Relaxed structures: Fd-3m Co3O4(110) on Pbam Bi2Al4O9(100)

1 cell of Co3O4(110) on 1 of Bi2Al4O9(100), with [1-10] along [001]; the film is strained by +1.0% and +0.1% in the plane and −0.6% along its normal. The learned potential PET-MAD placed the film on the substrate, for up to three pairs of terminations. DFT then relaxed up to 6 Å on each side of the interface, with the rest of the substrate held and the rest of the film rigid, and the same atoms of each slab alone.

The interface (Al20Bi10Co48O109), relaxed in r2SCAN+rVV10:
187
Lattice="5.6766 0 0 0 8.1016 0 0 0 57.6" pbc="T T F"
Bi 0.001 1.064 7.012
O 0.001 7.503 8.225
O 1.371 1.789 8.336
O 4.304 1.779 8.34
O 2.837 7.452 8.426
Al 2.838 2.262 9.109
Al 1.436 7.83 9.39
Al 4.241 7.832 9.386
O 2.837 3.84 9.73
O 2.834 0.953 10.43
O 5.676 0.478 10.463
O 1.448 6.399 10.532
O 4.227 6.402 10.532
Al 2.839 5.299 10.655
Bi 0 2.693 10.781
Bi 5.676 6.749 12.056
Al 2.837 1.318 12.201
O 0 4.592 12.244
O 2.838 4.758 12.324
O 1.407 2.356 12.38
O 4.268 2.356 12.377
O 2.838 0 13.345
Al 1.477 4.051 13.345
Al 4.199 4.051 13.345
O 1.421 5.721 14.319
O 4.256 5.721 14.319
O 2.838 3.345 14.402
O 0 3.496 14.446
Al 2.838 6.788 14.489
Bi 0 1.337 14.629
Bi 0 5.388 15.908
Al 2.838 2.737 16.048
O 2.838 7.396 16.135
O 0 7.547 16.091
O 1.421 1.67 16.219
O 4.256 1.67 16.219
Al 1.477 0 17.192
Al 4.199 0 17.192
O 2.838 4.051 17.192
O 1.421 6.432 18.166
O 4.256 6.432 18.166
O 0 0.554 18.294
O 2.838 0.706 18.25
Al 2.838 5.364 18.337
Bi 0 2.713 18.477
Bi 0 6.764 19.756
Al 2.838 1.313 19.896
O 0 4.605 19.939
O 2.838 4.757 19.983
O 1.421 2.381 20.067
O 4.256 2.381 20.067
O 2.838 0 21.04
Al 1.477 4.051 21.04
Al 4.199 4.051 21.04
O 2.849 3.318 22.047
O 1.402 5.719 21.991
O 4.251 5.767 22.011
O 5.665 3.494 22.152
Al 2.804 6.774 22.185
Bi 0.064 1.339 22.328
Bi 5.64 5.361 23.627
Al 2.995 2.78 23.702
O 4.302 1.588 23.883
O 1.529 1.782 23.875
O 0.115 7.641 23.905
O 2.723 7.152 23.999
O 3.335 4.244 24.554
Al 1.582 0.303 24.878
Al 4.478 0.166 25.104
Al 2.887 5.736 25.248
O 4.334 6.512 25.821
O 1.297 5.586 25.924
O 3.002 0.788 25.958
O 0.341 0.4 26.253
Bi 0.206 6.562 27.341
Co 2.411 0.955 27.726
O 2.531 2.888 27.902
O 2.28 7.212 27.866
O 3.779 1.078 29.095
O 1.253 1.137 29.227
Co 3.903 3.012 29.172
Co 1.22 3.051 29.209
O 4.131 4.836 29.191
O 1.106 4.883 29.236
Co 2.678 6.002 29.195
Co 5.351 0.153 29.452
O 5.4 3.089 30.394
O 2.581 2.839 30.53
Co 5.428 4.997 30.531
Co 2.567 0.951 30.599
O 5.418 6.897 30.739
O 2.587 7.141 30.756
O 1.307 0.828 32.011
O 3.865 0.827 31.996
Co 5.423 1.982 31.978
Co 2.584 4.021 32.039
O 1.013 5.111 32.004
O 4.152 5.11 32
Co 1.167 7.017 32.011
Co 4.002 7.017 32.014
O 5.423 6.912 33.273
O 2.585 7.121 33.273
Co 2.585 0.94 33.418
Co 5.423 4.991 33.418
O 2.585 2.861 33.563
O 5.423 3.07 33.563
O 1.312 1.045 34.828
O 3.858 1.045 34.828
Co 1.166 2.966 34.828
Co 4.004 2.966 34.828
O 1.019 4.887 34.828
O 4.15 4.887 34.828
Co 2.585 6.004 34.828
Co 5.423 8.029 34.828
O 2.585 2.861 36.094
O 5.423 3.07 36.094
Co 2.585 0.94 36.239
Co 5.423 4.991 36.239
O 5.423 6.912 36.384
O 2.585 7.121 36.384
O 1.312 0.836 37.649
O 3.858 0.836 37.649
Co 5.423 1.953 37.649
Co 2.585 3.978 37.649
O 1.019 5.095 37.649
O 4.15 5.095 37.649
Co 1.166 7.017 37.649
Co 4.004 7.017 37.649
O 5.423 6.912 38.914
O 2.585 7.121 38.914
Co 2.585 0.94 39.06
Co 5.423 4.991 39.06
O 2.585 2.861 39.205
O 5.423 3.07 39.205
O 1.312 1.045 40.47
O 3.858 1.045 40.47
Co 1.166 2.966 40.47
Co 4.004 2.966 40.47
O 1.019 4.887 40.47
O 4.15 4.887 40.47
Co 2.585 6.004 40.47
Co 5.423 8.029 40.47
O 2.585 2.861 41.735
O 5.423 3.07 41.735
Co 2.585 0.94 41.881
Co 5.423 4.991 41.881
O 5.423 6.912 42.026
O 2.585 7.121 42.026
O 1.312 0.836 43.291
O 3.858 0.836 43.291
Co 5.423 1.953 43.291
Co 2.585 3.978 43.291
O 1.019 5.095 43.291
O 4.15 5.095 43.291
Co 1.166 7.017 43.291
Co 4.004 7.017 43.291
O 5.423 6.912 44.556
O 2.585 7.121 44.556
Co 2.585 0.94 44.702
Co 5.423 4.991 44.702
O 2.585 2.861 44.847
O 5.423 3.07 44.847
O 1.312 1.045 46.112
O 3.858 1.045 46.112
Co 1.166 2.966 46.112
Co 4.004 2.966 46.112
O 1.019 4.887 46.112
O 4.15 4.887 46.112
Co 2.585 6.004 46.112
Co 5.423 8.029 46.112
O 2.585 2.861 47.377
O 5.423 3.07 47.377
Co 2.585 0.94 47.523
Co 5.423 4.991 47.523
O 5.423 6.912 47.668
O 2.585 7.121 47.668
O 1.312 0.836 48.933
O 3.858 0.836 48.933
Co 5.423 1.953 48.933
Co 2.585 3.978 48.933
O 1.019 5.095 48.933
O 4.15 5.095 48.933
Co 1.166 7.017 48.933
Co 4.004 7.017 48.933
O 5.423 6.912 50.198
Co 5.423 4.991 50.344
O 5.423 3.07 50.489
